Relaxed crystal structures

Sc5Te2 (C2/m), relaxed in r2SCAN+rVV10:
{"group": "C2/m", "cell": {"a": 11.195, "b": 3.949, "c": 7.773, "beta": 107.07}, "sites": [["Sc", "2a", 0, 0, 0], ["Sc", "4i", 0.3802, 0, 0.2243], ["Sc", "4i", 0.1251, 0, 0.4519], ["Te", "4i", 0.6744, 0, 0.1963]]}

Sc4AsTe3 (Cmmm), relaxed in PBEsol:
{"group": "Cmmm", "cell": {"a": 8.163, "b": 11.442, "c": 4}, "sites": [["Sc", "4g", 0.2808, 0, 0], ["Sc", "4j", 0, 0.2695, 0.5], ["As", "2c", 0.5, 0, 0.5], ["Te", "2d", 0, 0, 0.5], ["Te", "4e", 0.25, 0.25, 0]]}
